Relaxed structures from a DFT study of an O vacancy near the interface of HfO2/SiO2 on Si0.75Ge0.25(001) strained to Si

They can include metastable forms and reference structures, such as a clean host or a free molecule. Learned potentials proposed many of the starting structures, and made any amorphous part.

A periodic cell (Ge44H8Hf66O259Si200), relaxed in HSE06:
577
Lattice="10.8885 10.8885 0 -10.8885 10.8885 0 1.0626 -0.3853 38.1647" pbc="T T T"
O -8.043 13.637 0.099
O 2.845 13.636 0.101
O -2.568 8.121 0.152
Si -1.41 9.259 0.216
Si -6.844 14.736 0.237
Si 4.044 14.735 0.239
O -2.569 19.011 0.15
Si -1.41 20.148 0.214
Si 1.597 1.734 0.337
Si 2 7.053 0.3
Si -6.817 9.379 0.293
Si 4.072 9.379 0.296
Si 1.597 12.622 0.34
Si 2 17.941 0.298
Si -3.681 6.974 0.414
Si -3.681 17.863 0.413
Si -1.754 3.553 0.506
Si -3.394 12.676 0.506
Si 7.494 12.676 0.507
Si -1.753 14.441 0.505
Si 0.249 8.129 1.514
Si 0.249 19.017 1.512
Si 3.061 5.492 1.646
Ge -5.3 8.172 1.644
Ge 5.589 8.17 1.646
Ge -8.062 10.933 1.555
Si -2.382 10.924 1.648
Ge 2.827 10.932 1.557
Si 8.507 10.923 1.648
Si -5.215 13.652 1.626
Si 5.674 13.652 1.628
Si 3.06 16.38 1.646
Ge -2.585 5.375 1.746
Ge -2.584 16.264 1.744
Ge 0.064 2.743 1.773
Ge 0.063 13.631 1.775
Si -6.594 12.248 2.944
Si 4.295 12.247 2.946
Ge 1.55 4.2 3.005
Si -1.074 6.773 2.963
Si -9.372 9.513 2.979
Si 1.517 9.513 2.981
Ge -3.875 9.602 2.985
Ge 7.015 9.601 2.985
Ge 1.549 15.09 3.007
Si -1.074 17.662 2.961
Si -3.978 4.084 3.146
Si -6.558 6.791 3.114
Si 4.332 6.788 3.115
Si -3.977 14.972 3.142
Si -1.124 1.278 3.18
Si -1.127 12.167 3.182
Si -2.545 2.702 4.43
Si 0.194 5.494 4.444
Ge -2.484 8.141 4.35
Si -7.981 8.189 4.375
Si 2.909 8.187 4.375
Si -5.282 10.92 4.385
Si 5.608 10.918 4.386
Ge -7.958 13.608 4.36
Si -2.549 13.593 4.431
Ge 2.93 13.609 4.36
Si 0.192 16.383 4.446
Ge -2.483 19.028 4.351
Si -5.245 5.462 4.522
Si -10.632 10.83 4.478
Si 0.254 10.83 4.479
Si -5.242 16.347 4.522
Si -1.16 4.082 5.783
Si 4.258 4.087 5.786
Si -3.85 6.818 5.826
Si 1.563 6.84 5.756
Si -6.61 9.537 5.773
Si -1.15 9.503 5.776
Si 4.281 9.534 5.773
Si -9.302 12.242 5.807
Si -3.92 12.248 5.756
Si 1.585 12.243 5.807
Si 6.973 12.245 5.755
Si -1.163 14.972 5.785
Si 4.254 14.98 5.786
Si -3.848 17.703 5.826
Si 1.561 17.732 5.755
Si -1.147 20.39 5.775
Ge -2.537 10.88 7.132
Ge 8.354 10.875 7.133
Ge 5.608 13.594 7.147
Si 0.207 2.719 7.16
Si -2.485 5.458 7.175
Ge 2.905 5.465 7.158
Ge 0.178 8.133 7.176
Si -5.235 8.184 7.166
Si 5.655 8.179 7.166
Si -7.93 10.916 7.175
Si 2.96 10.916 7.171
Ge -5.287 13.589 7.159
Si 0.203 13.608 7.16
Si -2.486 16.347 7.182
Ge 2.899 16.356 7.16
Ge 0.179 19.024 7.179
Si -1.153 1.353 8.519
Ge -3.896 4.107 8.543
Si 1.546 4.088 8.543
Si -6.575 6.806 8.536
Si 4.316 6.802 8.539
Ge 1.564 9.554 8.546
Si -1.156 12.243 8.52
Ge -3.9 14.995 8.548
Si 1.535 14.981 8.545
Si -1.17 6.783 8.601
Si -3.887 9.53 8.556
Si 7.007 9.519 8.557
Ge -9.326 9.557 8.553
Si -6.608 12.239 8.604
Si 4.289 12.244 8.587
Si -1.167 17.673 8.607
Si 2.928 2.775 9.917
Si 0.216 5.43 9.941
Si -5.266 5.46 9.939
Si -2.535 8.182 9.934
Si 8.356 8.173 9.948
Si -5.206 10.891 9.949
Si 0.14 10.878 9.91
Si 5.689 10.895 9.929
Si 11.026 10.881 9.918
Ge -2.536 13.568 9.949
Ge 8.358 13.569 9.943
Si 2.937 13.669 9.895
Si 5.619 5.454 9.95
Ge -7.926 8.158 9.958
Ge 2.964 8.157 9.954
Si 0.207 16.319 9.956
Si 1.548 12.268 11.125
Si 1.528 1.381 11.155
Si -1.171 4.09 11.263
Si -3.918 6.835 11.264
Si 1.56 6.791 11.326
Si 6.977 6.815 11.279
Si -6.52 9.529 11.307
Si -1.199 9.532 11.35
Si 4.375 9.54 11.284
Si -1.189 14.98 11.279
Si 4.296 14.992 11.344
Si 1.565 17.678 11.334
Si 4.295 4.098 11.362
Si 9.689 9.537 11.359
Si -3.893 12.214 11.4
Si 7.003 12.205 11.387
Ge -7.942 10.973 12.515
Ge 2.958 10.979 12.499
Ge 0.16 13.521 12.541
Ge 0.131 2.631 12.58
Ge -2.529 5.491 12.623
Si 2.963 5.518 12.712
Si 0.206 8.168 12.677
Si 5.652 13.599 12.725
Ge -2.563 16.345 12.678
Si 2.983 16.409 12.714
Si 0.203 19.054 12.678
Ge -5.216 8.149 12.778
Ge 5.68 8.168 12.751
Si -2.557 10.848 12.802
Si 8.33 10.851 12.817
Si -5.237 13.603 12.764
Ge 1.54 4.061 13.887
Si -9.253 9.57 13.883
Si 1.644 9.579 13.869
Ge 1.56 14.941 13.864
Si 7.014 14.997 14.031
Si -1.156 6.839 14.063
Si -6.615 12.209 14.077
Si -1.125 12.184 14.071
Si 4.29 12.209 14.06
Si 9.722 12.192 14.133
Si -3.907 14.975 14.146
Si -1.151 17.715 14.06
Si 4.23 6.895 14.19
Si 4.24 17.747 14.246
Ge -3.863 9.507 14.346
Ge 7.033 9.492 14.351
Si 2.619 2.489 15.233
Si -0.008 5.192 15.229
Si 2.639 13.378 15.215
Si 0.027 16.08 15.209
Si 0.537 0.154 15.309
Si -2.261 2.999 15.332
Si 3.257 8.759 15.345
Si 0.553 11.05 15.297
Si -2.183 13.847 15.315
Si -4.974 5.665 15.421
Si 5.842 5.734 15.445
Si -7.633 8.751 15.361
Si -5.841 10.408 15.391
Si 5.055 10.407 15.382
Si -2.646 7.82 15.62
Si 8.258 7.793 15.627
O 1.554 1.358 15.732
O 1.568 12.254 15.72
O -1.12 4.096 15.796
O -1.074 14.976 15.773
O -3.823 6.728 15.879
O 7.064 6.72 15.892
H 0.752 5.803 16.338
H 0.796 16.68 16.317
O 3.025 3.293 16.58
O 3.069 14.18 16.553
O 0.321 10.241 16.709
O -2.725 13.107 16.666
O 7.879 13.296 16.666
O 0.306 21.119 16.718
O 2.488 8.645 16.821
H -5.594 10.832 16.799
H 5.292 10.838 16.79
O 5.413 15.922 16.83
O 2.485 19.537 16.837
O 5.128 5.352 16.857
O -2.001 8.075 17.113
O -1.959 18.902 17.112
Si 1.283 9.344 17.677
Si 1.285 20.246 17.692
Si 2.557 3.379 18.122
O -0.879 5.912 18.149
Si 2.7 14.21 18.122
O -4.367 14.463 18.119
O 1.022 3.962 18.229
Si -2.981 13.623 18.176
Si 7.636 13.799 18.199
O -0.765 16.772 18.173
Si 5.313 4.638 18.284
Si -1.109 7.499 18.349
O 0.332 8.225 18.348
O 1.202 14.88 18.309
Si 5.608 15.224 18.273
Si -1.067 18.351 18.359
O 0.345 19.134 18.39
O -1.767 3.513 18.635
O -1.578 14.338 18.631
O 2.683 12.708 18.688
O 3.816 4.201 18.775
Si -0.444 4.481 18.791
O -8.925 10.264 18.846
O -8.241 12.796 18.754
O 4.061 14.872 18.756
Si -0.293 15.355 18.826
O 1.949 10.215 18.867
O -3.382 12.397 19.126
O 7.247 12.54 19.142
O -4.764 5.389 19.408
O 5.9 5.597 19.453
Si -8.842 11.644 19.692
Si 2.065 11.613 19.678
O -1.866 7.758 19.786
O -1.873 18.59 19.773
O 0.57 12.149 20.046
O 0.545 1.255 20.062
O -4.221 10.085 20.133
O 6.62 10.139 20.121
O -0.208 4.716 20.359
Si -3.344 11.438 20.41
Si 7.447 11.527 20.385
O -0.14 15.597 20.402
O 9.054 11.265 20.51
O -1.755 11.135 20.617
Si -4.49 5.157 20.983
O -7.976 11.471 21.036
O 2.929 11.468 21.028
Si -4.52 16.096 20.956
Si -0.554 1.053 21.199
Si -0.492 11.918 21.215
O -3.073 15.443 21.22
O -3.07 4.521 21.369
Si -1.692 7.995 21.382
Hf -4.899 8.803 21.45
Hf 5.993 8.826 21.437
Si -1.693 18.866 21.363
O -4.533 6.66 21.612
O -5.613 15.065 21.601
O 5.26 15.056 21.602
O 6.368 6.676 21.662
O -0.528 19.833 21.715
O 3.244 5.772 21.831
O -0.539 8.957 21.783
O -3.813 12.099 21.798
O 7.031 12.139 21.81
O 3.236 16.66 21.823
Hf -1.158 4.475 22.004
O -6.747 8.242 22.038
O 4.158 8.241 22.043
Hf -1.189 15.351 21.985
O -0.864 2.433 22.063
O -0.862 13.299 22.055
O -1.567 6.585 22.228
O -3.049 8.553 22.192
O 7.85 8.57 22.166
O -1.574 17.469 22.235
O 2.854 3.159 22.339
O 1.56 7.723 22.304
O 2.837 14.048 22.333
O 1.545 18.603 22.302
Si 3.884 4.384 22.36
Si 3.87 15.271 22.356
Si 3.018 7.204 22.53
O 0.17 11.176 22.496
O 10.931 11.156 22.488
Si 3.005 18.089 22.525
O -5.489 10.271 22.73
O 5.421 10.262 22.74
Hf -7.752 11.934 22.941
Hf 3.123 11.936 22.939
O 0.399 4.83 23.315
Hf 0.699 9.243 23.292
O 0.374 15.696 23.312
Hf 0.675 20.132 23.267
O -8.322 9.971 23.434
O 2.595 9.968 23.447
Hf -3.316 6.631 23.465
Hf -3.325 17.533 23.479
Hf -4.314 11.74 23.684
Hf 6.565 11.749 23.695
O -5.994 12.838 23.737
O 4.873 12.834 23.743
O 1.559 1.819 23.849
O 1.577 12.72 23.89
O 3.832 4.614 24.013
O -4.426 5.018 23.987
O 3.825 15.506 24.009
O -4.427 15.908 23.985
Hf -0.473 1.544 24.109
O -2.033 4.869 24.119
Hf -0.459 12.439 24.11
O -2.047 15.759 24.1
O 3.344 7.222 24.203
O -5.018 7.611 24.181
O 5.876 7.614 24.216
O -2.49 12.882 24.162
O 8.391 12.875 24.169
O 3.336 18.112 24.197
Hf 1.837 3.83 24.335
Hf -6.459 9.199 24.272
Hf 4.442 9.199 24.287
Hf 1.832 14.73 24.339
O 0.567 7.835 24.821
O 0.559 18.727 24.804
Hf -0.47 6.041 24.897
O -2.181 7.435 24.936
O -0.258 10.618 24.893
O 10.637 10.615 24.895
Hf -0.478 16.932 24.88
O -2.175 18.336 24.939
O -4.682 10.156 25.049
O 6.208 10.162 25.061
Hf 5.034 16.819 25.147
Hf 5.036 5.925 25.153
O -7.189 11.229 25.212
O 3.702 11.229 25.235
Hf -3.397 14.503 25.174
Hf 7.489 14.506 25.174
O 0.113 3.069 25.414
O 0.104 13.958 25.421
O 1.369 5.487 25.624
O 1.36 16.384 25.612
O -4.317 12.565 25.689
O 6.561 12.575 25.694
Hf -6.353 13.08 25.866
Hf 4.525 13.085 25.876
O 2.707 3.001 26.042
O 2.702 13.906 26.055
O -5.311 14.899 26.089
O 5.574 14.908 26.09
Hf 2.151 7.32 26.171
O -7.191 8.781 26.173
O 3.702 8.779 26.186
Hf 2.142 18.213 26.16
O -4.207 6.279 26.491
O 6.69 6.268 26.493
O 3.748 6.03 26.67
O -2.288 9.766 26.675
O 8.599 9.771 26.681
O 3.741 16.925 26.662
O -1.112 6.004 26.77
O -1.113 16.89 26.759
Hf -2.599 7.582 26.939
Hf 8.291 7.582 26.94
Hf -0.369 10.428 26.947
Hf 10.518 10.432 26.945
Hf -4.072 10.644 26.91
Hf 6.815 10.645 26.921
O 1.45 0.776 27.017
O 1.273 9.122 27.033
O 1.449 11.663 27.017
O 1.27 20.011 27.026
O -2.913 3.76 27.07
Hf -7.878 10.473 27.062
Hf 3.012 10.472 27.072
O -2.911 14.642 27.07
O -0.967 1.461 27.2
O -0.968 12.344 27.203
Hf 0.927 2.714 27.315
Hf 0.927 13.6 27.319
O -6.203 11.779 27.5
O 4.685 11.787 27.513
O -4.392 8.825 27.721
O 6.499 8.821 27.724
Hf -4.39 4.921 28.054
Hf -4.385 15.805 28.058
O 1.937 6.904 28.228
O -0.925 7.937 28.183
O 1.928 17.791 28.219
O -0.924 18.823 28.178
O -3.636 12.025 28.342
O 7.255 12.03 28.344
O -0.51 3.917 28.359
O -0.513 14.802 28.359
O 2.237 3.782 28.473
Hf -2.025 13.384 28.539
Hf 8.864 13.39 28.538
O 2.23 14.675 28.478
O -5.986 14.562 28.624
O 4.899 14.565 28.622
Hf 3.364 16.361 28.645
Hf 3.369 5.469 28.65
O -2.876 6.176 28.704
O -2.87 17.06 28.706
Hf -0.944 5.86 28.907
Hf -0.939 16.746 28.901
O -5.685 6.397 29.002
O 5.209 6.393 29.008
O -8.123 9.715 29.024
O 2.762 9.718 29.036
O -0.273 10.329 29.027
O 10.614 10.328 29.026
Hf 0.822 8.509 29.136
Hf 0.822 19.398 29.131
Hf -5.3 12.766 29.362
Hf 5.589 12.771 29.361
O 0.912 1.869 29.517
Hf -5.129 8.333 29.549
O 0.915 12.756 29.519
Hf 5.762 8.33 29.552
O -3.598 14.35 29.569
O 7.289 14.355 29.569
O -5.494 10.482 29.809
O 5.399 10.48 29.807
O -7.167 12.393 30.053
O 3.725 12.395 30.059
O 0.168 6.934 30.271
O 0.168 17.824 30.268
Hf 2.349 2.968 30.358
O -1.629 12.755 30.426
O 9.259 12.758 30.425
Hf 2.351 13.858 30.359
O 2.886 5.101 30.533
O -3.519 8.213 30.535
O 7.373 8.212 30.535
O 2.889 15.993 30.531
Hf -7.291 10.362 30.677
Hf 3.606 10.364 30.682
Hf -0.002 11.371 30.741
Hf 10.885 11.372 30.738
O -1.353 4.643 30.916
O -1.351 15.53 30.916
O 0.891 9.353 31.044
O 0.9 20.243 31.039
O -6.485 8.48 31.053
O 4.408 8.479 31.057
O -5.04 13.377 31.403
O 5.849 13.379 31.405
Hf -2.965 14.123 31.557
Hf 7.922 14.124 31.558
O 1.941 0.841 31.757
O 1.058 3.681 31.821
O 1.94 11.728 31.76
O 1.061 14.571 31.821
Si -0.31 4.487 32.128
Si -3.18 8.405 32.099
Si 7.71 8.404 32.1
Si -0.309 15.377 32.128
O 3.506 3.383 32.218
O -3.819 4.918 32.246
O 3.507 14.273 32.218
O -3.82 15.805 32.244
Hf 0.266 7.859 32.302
Hf 0.269 18.749 32.299
O 2.393 7.208 32.419
O -1.723 7.841 32.356
O -1.013 10.982 32.435
O 9.875 10.979 32.432
O 2.394 18.098 32.419
O -1.719 18.731 32.356
O -3.426 9.949 32.48
O 7.463 9.947 32.481
Hf 2.511 5.181 32.614
Hf 2.514 16.072 32.613
Si -6.064 13.482 32.672
Si 4.824 13.482 32.672
O 0.348 5.804 32.773
O -3.077 12.591 32.794
O 7.812 12.589 32.792
O 0.35 16.695 32.771
O -4.385 7.587 32.916
O 6.506 7.585 32.916
O -7.68 9.836 32.857
O 3.21 9.835 32.859
O -6.644 12.003 33.037
O 4.245 12.003 33.036
O 4.73 5.948 33.101
Hf -6.836 7.949 33.122
Hf 4.051 7.947 33.123
Si -2.48 11.131 33.085
Si 8.409 11.13 33.084
Si -8.15 11.357 33.146
Si 2.738 11.356 33.148
O 4.729 16.838 33.101
O -1.116 3.576 33.237
O -1.114 14.465 33.238
Si -4.512 5.937 33.251
Si 6.377 5.935 33.251
O -5.466 14.191 34.011
O 5.422 14.191 34.013
O 0.292 8.704 34.097
O 0.294 19.593 34.095
O 1.914 0.777 34.461
O 1.916 11.664 34.464
O 2.44 5.192 34.575
O 2.44 16.081 34.573
O -3.705 5.838 34.665
O -2.627 10.944 34.707
O 8.264 10.945 34.707
O -3.703 16.724 34.663
Si -0.907 3.419 34.896
Si -0.905 14.307 34.897
O 3.416 7.599 34.978
O 3.417 18.489 34.977
O 0.619 2.872 35.24
O 0.62 13.76 35.241
O -1.265 4.893 35.437
O -1.628 7.448 35.411
O -2.091 13.372 35.428
O 8.796 13.372 35.428
O -1.263 15.781 35.439
O -1.627 18.336 35.409
O 3.483 2.517 35.494
Si -0.134 8.121 35.529
O 3.484 13.405 35.496
Si -5.782 13.664 35.537
Si 5.107 13.663 35.538
Si -0.133 19.01 35.527
Si 1.952 1.942 35.596
Si -2.406 6.046 35.627
Si 2.441 6.438 35.599
Si 1.953 12.829 35.599
Si -2.404 16.934 35.626
Si 2.442 17.327 35.597
Si -3.084 12.114 35.719
Si 7.805 12.114 35.719
O -4.694 12.442 35.661
O 6.195 12.44 35.661
O 0.936 6.966 35.88
O 0.937 17.855 35.879
O -0.077 9.185 36.786
O -5.451 14.648 36.797
O 5.438 14.646 36.798
O -0.077 20.074 36.784
O 1.865 1.239 37.051
O 2.841 5.862 37.068
O -3.024 5.975 37.124
O 1.866 12.127 37.053
O 2.842 16.751 37.066
O -3.024 16.865 37.122
O -2.779 11.651 37.226
O 8.11 11.651 37.226
H -5.105 9.568 37.251
H 5.786 9.568 37.255
H -0.202 3.606 37.352
H -0.199 14.493 37.351
O -6.867 7.898 37.986
O 4.022 7.899 37.987
